Relaxed surfaces of GaLi13Nb14O28 (P-3)

Miller indices refer to the conventional cell with roughly a = 7.7 Å, c = 10.7 Å. A slab's termination, or an adsorbate's site, needn't be the most stable one. Unless it was free, the lattice is the bulk crystal's, which may come from another functional.

A (01-12) slab (3 Ga, 39 Li, 42 Nb and 84 O atoms), relaxed in r2SCAN:
168
Lattice="7.7143 0 0 0 17.0889 0 0 0 27.1227" pbc="T T F"
O 7.295 6.432 7.313
Li 6.678 1.302 7.745
O 6.219 3.1 7.676
O 7.536 15.771 7.717
Nb 6.053 5.007 7.834
Li 3.409 9.142 7.798
Nb 0.545 13.918 7.897
O 2.328 7.525 7.969
O 7.53 12.141 7.97
Li 6.523 10.444 8.234
O 1.551 3.897 8.329
Nb 1.243 5.773 8.332
Li 2.044 2.004 8.436
Ga 4.046 11.919 8.377
O 2.672 16.803 8.394
O 5.018 8.433 8.516
Nb 3.22 14.805 8.476
O 2.311 12.943 8.732
O 5.475 0.433 8.942
Nb 3.962 6.578 8.882
Li 1.207 11.198 8.938
Li 4.922 2.717 9.02
Nb 5.949 15.441 8.999
O 4.525 4.616 9.107
O 0.055 9.221 9.097
O 4.88 13.667 9.187
Nb 6.671 7.402 9.348
Li 7.71 3.296 9.401
O 0.498 1.236 9.46
O 7.189 5.313 9.55
O 2.772 9.95 9.631
Nb 1.035 16.229 9.554
O 0.007 14.349 9.827
Nb 1.689 8.145 9.949
Li 6.616 12.533 9.875
Li 2.819 4.067 10.002
O 3.281 2.006 10.077
O 2.242 6.058 10.117
Nb 3.819 17.012 10.138
O 5.591 10.751 10.238
O 2.701 15.21 10.421
Nb 4.46 8.93 10.509
Li 1.723 13.256 10.618
Nb 6.575 0.646 10.719
O 6.037 2.709 10.714
Li 5.541 4.838 10.746
O 5.038 6.882 10.665
O 0.599 11.499 10.839
O 5.47 15.919 10.984
Nb 7.213 9.67 11.096
Li 4.406 13.956 11.145
O 0.039 7.612 11.198
Nb 1.631 1.415 11.308
O 1.081 3.461 11.304
Li 0.567 5.541 11.266
O 3.329 12.266 11.455
Nb 2.25 10.431 11.671
Li 7.153 14.702 11.697
O 0.498 16.682 11.681
Li 3.314 6.317 11.841
O 2.793 8.372 11.77
Nb 4.381 2.146 11.931
O 3.83 4.197 11.893
O 6.086 13.024 11.997
O 3.277 0.34 12.172
Nb 4.995 11.193 12.242
O 5.549 9.138 12.344
Li 2.262 15.519 12.333
Li 6.084 7.079 12.399
Nb 7.14 2.909 12.513
O 6.593 4.959 12.463
O 1.128 13.768 12.593
O 6.12 1.011 12.815
Nb 0.03 11.937 12.838
O 0.59 9.879 12.925
Li 4.855 16.297 12.919
Li 1.113 7.803 12.981
Nb 2.184 3.641 13.121
O 1.629 5.695 13.05
O 3.878 14.527 13.172
O 1.03 1.724 13.372
Nb 2.782 12.688 13.432
O 3.344 10.633 13.497
Ga 0 0 13.561
O 4.37 6.456 13.626
Li 3.857 8.544 13.561
Nb 4.932 4.401 13.691
O 6.684 15.365 13.75
O 3.836 2.562 13.951
Nb 5.531 13.448 14.002
Li 6.602 9.286 14.141
O 6.085 11.394 14.072
Li 2.859 0.792 14.203
O 7.124 7.21 14.197
Nb 7.684 5.152 14.285
O 1.594 16.078 14.307
O 6.587 3.321 14.529
Nb 0.575 14.179 14.61
Li 1.63 10.01 14.723
O 1.122 12.13 14.66
Li 5.452 1.57 14.79
O 2.165 7.951 14.779
Nb 2.72 5.896 14.88
O 4.438 16.749 14.95
O 1.628 4.065 15.126
O 3.884 12.892 15.23
Nb 3.334 14.943 15.192
Li 4.4 10.772 15.282
O 7.216 0.407 15.442
Li 0.561 2.387 15.425
O 4.922 8.716 15.352
Nb 5.464 6.658 15.452
O 4.386 4.823 15.667
O 6.634 13.628 15.819
Nb 6.083 15.674 15.815
O 7.676 9.477 15.924
Li 7.147 11.548 15.856
Li 3.309 3.133 15.978
Nb 0.502 7.418 16.027
O 2.245 1.17 16.139
O 7.116 5.589 16.283
Li 2.173 12.25 16.377
O 1.677 14.379 16.408
Nb 1.139 16.443 16.404
Li 5.992 3.833 16.504
O 2.677 10.207 16.457
Nb 3.254 8.159 16.614
O 5.013 1.879 16.702
O 2.124 6.338 16.885
Nb 3.895 0.077 16.985
O 5.473 11.031 17.006
O 4.434 15.083 17.045
Li 4.896 13.022 17.121
Li 1.099 4.556 17.248
Nb 6.026 8.944 17.174
O 7.707 2.74 17.295
O 4.942 7.139 17.492
Nb 6.679 0.86 17.569
O 0.525 11.776 17.573
Li 0.004 13.793 17.722
O 7.217 15.853 17.663
Nb 1.043 9.687 17.774
O 2.834 3.421 17.936
O 7.659 7.868 18.026
O 3.19 12.473 18.015
Nb 1.765 1.647 18.123
Li 2.792 14.372 18.103
Li 6.507 5.891 18.185
Nb 3.752 10.511 18.241
O 2.239 16.656 18.181
O 5.403 4.146 18.391
Nb 4.494 2.284 18.647
O 2.696 8.656 18.606
O 5.042 0.286 18.728
Ga 3.668 5.17 18.745
Li 5.67 15.084 18.687
Nb 6.472 11.316 18.791
O 6.163 13.192 18.794
Li 1.192 6.645 18.889
Nb 7.17 3.171 19.226
O 0.184 4.948 19.153
O 5.386 9.564 19.153
Li 4.305 7.947 19.325
Nb 1.661 12.082 19.289
O 0.178 1.318 19.406
O 1.495 13.989 19.446
Li 1.036 15.787 19.378
O 0.419 10.657 19.81

A (11-20) slab (3 Ga, 39 Li, 42 Nb and 84 O atoms), relaxed in r2SCAN:
168
Lattice="10.6535 0 0 0 13.3616 0 0 0 27.994" pbc="T T F"
Nb 8.009 7.829 7.657
O 6.624 6.491 8.021
O 9.387 6.491 8.052
Nb 7.983 10.747 8.104
O 6.686 9.2 8.603
O 9.295 9.201 8.622
Nb 8.006 0.22 8.673
Li 0.026 5.051 8.704
Li 5.317 5.077 8.673
Ga 2.536 12.357 8.971
O 3.947 3.256 9.121
O 6.662 12.028 9.128
O 9.284 11.98 9.107
Nb 7.964 3.044 9.186
O 1.328 3.288 9.159
Li 0.007 7.682 9.202
Li 5.358 7.671 9.179
Nb 2.622 1.901 9.58
Nb 7.985 5.915 9.585
O 4.009 6.094 9.632
O 6.635 1.474 9.662
O 9.287 1.542 9.661
O 1.357 6.104 9.661
Li 5.326 10.434 9.704
Li 0.01 10.573 9.683
O 6.609 4.381 10.133
Nb 2.676 4.623 10.115
O 9.319 4.38 10.168
O 1.363 8.902 10.202
O 4.051 8.914 10.19
Nb 7.984 8.861 10.235
Li 5.416 13.241 10.252
Li 10.616 2.722 10.524
Li 5.309 2.817 10.54
Nb 2.715 7.408 10.63
O 1.406 11.708 10.622
O 4.002 11.76 10.61
O 6.652 7.255 10.735
O 9.299 7.249 10.78
Nb 7.998 11.722 10.779
O 3.974 1.319 11.116
O 1.402 1.375 11.179
Li 0.013 5.716 11.232
Nb 2.708 10.185 11.158
Nb 7.988 1.206 11.319
Li 5.32 5.747 11.262
O 9.301 10.139 11.338
O 6.651 10.152 11.306
O 4 4.198 11.738
Nb 2.674 13.069 11.665
Nb 7.937 4.064 11.822
O 1.411 4.228 11.777
Li 5.315 8.581 11.796
Li 0.056 8.663 11.752
O 6.657 12.996 11.874
O 9.269 12.99 11.925
Li 0.034 11.562 12.245
Nb 2.704 2.595 12.292
O 1.466 7.067 12.266
O 4.03 7.053 12.307
O 6.647 2.47 12.405
O 9.293 2.493 12.408
Nb 7.936 6.941 12.368
Li 5.315 11.449 12.365
Li 0.021 0.904 12.744
O 1.396 9.894 12.836
O 4.007 9.921 12.84
Li 5.341 0.959 12.907
O 6.61 5.344 12.913
O 9.222 5.296 12.893
Nb 2.735 5.46 12.866
Nb 7.933 9.836 12.96
O 1.365 12.77 13.329
O 4.001 12.768 13.342
Li 10.646 3.701 13.405
Li 5.335 3.807 13.417
Nb 2.729 8.332 13.412
O 6.602 8.234 13.478
O 9.211 8.289 13.475
Nb 7.967 12.687 13.547
O 1.383 2.275 13.911
O 4.033 2.25 13.919
Nb 2.682 11.188 13.921
Ga 0 6.681 13.997
Li 5.327 6.681 13.997
Nb 7.972 2.173 14.072
O 6.62 11.112 14.075
O 9.27 11.086 14.083
Nb 2.686 0.674 14.447
O 1.442 5.072 14.519
O 4.052 5.128 14.516
Nb 7.925 5.029 14.582
Li 5.318 9.555 14.577
Li 0.007 9.661 14.589
O 6.653 0.594 14.652
O 9.289 0.592 14.665
Nb 2.721 3.526 15.034
Nb 7.919 7.902 15.128
O 4.043 8.018 15.081
O 1.432 8.066 15.101
Li 5.313 12.402 15.087
O 6.647 3.441 15.154
O 9.258 3.468 15.158
Li 10.632 12.458 15.25
Li 5.339 1.912 15.629
Nb 2.718 6.421 15.626
O 1.36 10.868 15.586
O 4.007 10.891 15.589
Li 10.62 1.8 15.749
O 6.624 6.309 15.687
O 9.188 6.294 15.728
Nb 7.949 10.766 15.702
O 1.384 0.372 16.069
O 3.997 0.366 16.12
Li 10.597 4.698 16.242
Li 5.338 4.781 16.198
O 9.243 9.133 16.217
Nb 2.716 9.297 16.172
Nb 7.98 0.292 16.329
O 6.654 9.163 16.256
O 1.353 3.223 16.656
O 4.002 3.21 16.688
Li 5.333 7.615 16.732
Nb 2.665 12.156 16.675
Nb 7.945 3.176 16.836
Li 10.64 7.646 16.762
O 9.251 11.987 16.815
O 6.679 12.043 16.878
Nb 2.656 1.64 17.215
O 1.355 6.112 17.214
O 4.001 6.107 17.259
O 6.652 1.601 17.384
O 9.247 1.654 17.372
Nb 7.938 5.954 17.364
Li 5.345 10.545 17.454
Li 0.038 10.64 17.47
Li 5.238 0.12 17.742
O 6.603 4.447 17.804
Nb 2.669 4.501 17.759
O 9.29 4.46 17.792
O 1.335 8.982 17.826
Nb 7.978 8.739 17.879
O 4.045 8.981 17.861
Li 10.644 2.789 18.311
Li 5.328 2.928 18.29
O 9.296 7.258 18.333
O 1.367 11.819 18.333
O 4.019 11.887 18.332
O 6.644 7.267 18.362
Nb 2.669 7.446 18.409
Nb 8.031 11.46 18.414
Li 5.296 5.69 18.815
Li 10.646 5.68 18.792
O 9.326 10.073 18.835
Nb 2.689 10.318 18.808
O 3.991 1.334 18.866
O 1.369 1.382 18.887
O 6.706 10.105 18.873
Ga 8.117 1.005 19.023
Li 5.337 8.285 19.321
Li 10.628 8.31 19.29
Nb 2.647 13.141 19.321
O 1.359 4.161 19.372
O 3.968 4.162 19.391
Nb 2.67 2.615 19.89
O 1.267 6.87 19.942
O 4.029 6.871 19.973
Nb 2.644 5.532 20.337

A (0001) slab (3 Ga, 39 Li, 42 Nb and 84 O atoms), relaxed in r2SCAN with the first 63 atoms held:
168
Lattice="13.3616 0 0 6.6808 11.5715 0 0 0 25.4508" pbc="T T F"
O 7.327 0.559 11.435
O 10.182 1.09 11.435
O 13.044 1.658 11.441
O 2.533 2.209 11.435
O 5.404 2.753 11.441
O 8.275 3.303 11.441
O 14.008 4.416 11.435
O 3.501 4.947 11.435
O 6.363 5.515 11.441
O 9.214 6.066 11.435
O 12.085 6.611 11.441
O 14.956 7.16 11.441
O 7.327 8.273 11.435
O 10.182 8.804 11.435
O 13.044 9.372 11.441
O 15.895 9.923 11.435
O 18.765 10.468 11.441
O 8.275 11.018 11.441
O 4.454 0 11.452
O 11.135 3.857 11.452
O 4.454 7.714 11.452
Li 0 0 12.725
Li 2.86 0.541 12.731
Li 5.72 1.11 12.731
Li 8.579 1.651 12.72
Li 11.463 2.206 12.731
Li 14.323 2.747 12.72
Li 3.821 3.316 12.72
Li 6.681 3.857 12.725
Li 9.54 4.398 12.731
Li 12.4 4.967 12.731
Li 15.26 5.508 12.72
Li 4.782 6.063 12.731
Li 7.642 6.604 12.72
Li 10.502 7.173 12.72
Li 13.362 7.714 12.725
Li 16.221 8.255 12.731
Li 5.72 8.824 12.731
Li 8.579 9.366 12.72
Li 11.463 9.92 12.731
Li 14.323 10.461 12.72
Li 17.183 11.03 12.72
O 8.908 0 13.999
O 11.767 0.554 14.01
O 1.277 1.104 14.01
O 4.147 1.649 14.016
O 6.998 2.2 14.01
O 9.86 2.767 14.016
O 12.716 3.298 14.016
O 2.227 3.857 13.999
O 5.087 4.411 14.01
O 7.958 4.961 14.01
O 10.828 5.506 14.016
O 13.679 6.057 14.01
O 16.541 6.625 14.016
O 6.035 7.156 14.016
O 8.908 7.714 13.999
O 11.767 8.268 14.01
O 14.638 8.818 14.01
O 17.509 9.363 14.016
O 6.998 9.914 14.01
O 9.86 10.482 14.016
O 12.716 11.013 14.016
Ga 19.608 11.114 6.787
Ga 16.584 6.502 7.317
Li 2.662 0.665 7.748
Li 11.559 2.075 7.73
Li 8.419 9.452 7.711
Li 5.675 1.228 7.809
Li 8.589 1.68 7.791
Li 9.504 4.391 7.811
Li 12.583 5.013 7.786
Li 7.405 6.638 7.761
Li 10.524 7.18 7.797
Li 11.443 9.905 7.797
Li 14.34 10.314 7.776
Li 17.159 10.972 7.774
O 4.444 0.01 8.736
O 7.311 0.552 8.725
O 11.146 3.852 8.73
O 9.215 6.064 8.729
O 10.177 8.819 8.746
O 10.176 1.102 8.775
O 13.025 1.641 8.84
O 2.543 2.162 8.847
O 5.417 2.723 8.849
O 8.315 3.289 8.794
O 13.966 4.42 8.841
O 3.491 5.021 8.83
O 6.39 5.535 8.843
O 12.056 6.584 8.78
O 7.352 8.255 8.792
O 13.026 9.407 8.783
O 15.893 9.957 8.783
O 18.774 10.489 8.773
O 8.303 11.021 8.822
O 14.996 7.148 8.856
O 17.783 7.678 8.856
Nb 8.905 0.001 10.133
Nb 11.777 0.547 10.134
Nb 1.263 1.107 10.13
Nb 4.125 1.668 10.135
Nb 6.996 2.218 10.127
Nb 9.874 2.752 10.141
Nb 12.737 3.306 10.129
Nb 15.581 3.858 10.082
Nb 5.093 4.414 10.087
Nb 7.942 4.957 10.124
Nb 10.818 5.504 10.132
Nb 13.692 6.062 10.118
Nb 6.033 7.163 10.126
Nb 8.906 7.714 10.127
Nb 11.786 8.259 10.117
Nb 14.64 8.808 10.108
Nb 17.488 9.352 10.106
Nb 6.991 9.916 10.115
Nb 9.864 10.472 10.139
Nb 12.725 11.029 10.133
Nb 16.544 6.608 10.178
Nb 4.446 0.01 15.333
Nb 13.046 1.636 15.31
Nb 2.548 2.197 15.322
Nb 5.427 2.752 15.325
Nb 13.994 4.402 15.318
Nb 3.494 4.958 15.335
Nb 6.376 5.507 15.339
Nb 14.945 7.166 15.323
Nb 17.814 7.716 15.329
Nb 7.329 8.266 15.325
Nb 10.165 8.818 15.317
Nb 13.049 9.357 15.327
Nb 15.91 9.937 15.321
Nb 18.777 10.484 15.33
Nb 7.301 0.532 15.357
Nb 10.18 1.105 15.356
Nb 8.259 3.31 15.358
Nb 11.141 3.862 15.366
Nb 9.222 6.074 15.353
Nb 12.086 6.607 15.364
Nb 8.274 11.021 15.367
O 11.788 0.553 16.525
O 6.989 2.197 16.53
O 9.857 2.756 16.532
O 7.946 4.966 16.53
O 10.815 5.514 16.539
O 8.906 7.73 16.521
O 15.583 11.561 16.527
O 1.271 1.135 16.591
O 4.135 1.671 16.584
O 12.765 3.284 16.582
O 13.707 6.05 16.593
O 11.754 8.329 16.6
O 14.653 8.81 16.582
O 6.988 9.906 16.588
O 9.921 10.45 16.603
O 12.673 10.97 16.593
O 5.048 4.41 16.677
O 6.013 7.198 16.673
O 17.519 9.33 16.671
O 2.228 3.842 16.756
O 16.541 6.62 16.775
Li 14.096 2.562 17.64
Li 3.962 3.147 17.611
Li 15.14 5.532 17.573
Li 4.922 6.024 17.58
Li 16.115 8.491 17.615
Li 5.856 8.933 17.613
Ga 11.426 9.865 18.102
